Relaxed structures: In0.5Al0.125Ga0.375As/In0.375Al0.625As on InP(001)

Each layer is strained to the substrate's lattice, and an alloy is one quasirandom cell.

A superlattice of the two layers (Al18As48Ga7In23), relaxed in r2SCAN:
96
Lattice="8.3226 0 0 0 8.3226 0 0 0 34.7937" pbc="T T T"
Al 4.18 4.224 0.714
In 8.297 4.226 0.718
In 8.295 8.248 0.718
In 4.184 8.254 0.718
As 2.188 4.193 2.121
As 6.129 4.278 2.21
As 2.077 8.306 2.241
As 6.239 8.207 2.331
In 2.12 2.128 3.718
In 6.206 2.119 3.718
Ga 6.204 6.201 3.737
In 2.116 6.208 3.762
As 8.211 6.139 5.145
As 0.001 2.192 5.238
As 4.274 6.244 5.26
As 4.164 2.081 5.352
Ga 4.194 4.192 6.643
Ga 8.282 4.197 6.631
In 8.284 8.296 6.64
Al 4.197 8.296 6.651
As 2.077 4.263 7.938
As 6.238 4.163 8.046
As 2.185 8.218 8.036
As 6.134 0.006 8.147
In 2.114 2.111 9.449
Ga 2.115 6.208 9.431
Ga 6.212 6.215 9.444
Ga 6.208 2.115 9.454
As 0.002 6.238 10.733
As 8.214 2.078 10.839
As 4.163 6.133 10.844
As 4.273 2.185 10.952
Al 4.197 4.192 12.352
In 8.281 4.192 12.354
In 4.198 8.288 12.355
In 8.276 8.284 12.355
As 2.187 4.149 13.735
As 2.076 0.017 13.855
As 6.129 4.264 13.867
As 6.237 8.218 13.985
In 2.112 6.207 15.332
In 2.12 2.121 15.383
In 6.205 2.115 15.388
Ga 6.201 6.204 15.372
As 8.232 6.127 16.749
As 0.002 2.188 16.912
As 4.243 6.238 16.864
As 4.162 2.079 17.028
Al 4.176 4.211 18.277
Al 8.306 4.214 18.27
Al 4.178 8.269 18.281
In 8.308 8.265 18.275
As 2.081 4.291 19.596
As 6.241 4.271 19.635
As 2.191 8.202 19.71
As 6.132 8.217 19.746
In 2.119 2.118 21.089
In 6.207 2.116 21.127
Al 2.113 6.209 21.136
Al 6.212 6.208 21.147
As 0.004 6.236 22.441
As 0.011 2.076 22.6
As 4.159 6.124 22.555
As 4.151 2.183 22.716
In 0.005 4.197 24.091
Al 4.16 4.19 24.09
In 0.004 8.278 24.089
In 4.159 8.28 24.088
As 2.191 4.174 25.559
As 6.135 4.173 25.555
As 2.082 8.316 25.671
As 6.243 8.317 25.667
Al 2.113 2.114 26.947
Al 6.213 2.114 26.947
Al 2.113 6.215 26.939
Al 6.212 6.215 26.94
As 0.003 6.132 28.209
As 0.002 2.189 28.256
As 4.16 6.243 28.319
As 4.162 2.082 28.363
Al 0.004 4.188 29.688
Al 4.16 4.189 29.692
In 0.005 8.297 29.695
Al 4.16 8.296 29.7
As 2.083 4.251 31.042
As 6.243 4.259 31.023
As 6.134 8.23 31.138
As 2.193 8.237 31.155
In 6.209 2.118 32.54
Al 2.114 6.209 32.535
Al 6.213 6.209 32.525
In 2.122 2.116 32.581
As 8.32 6.237 33.824
As 4.168 6.127 33.939
As 8.306 2.075 34.057
As 4.189 2.184 34.174
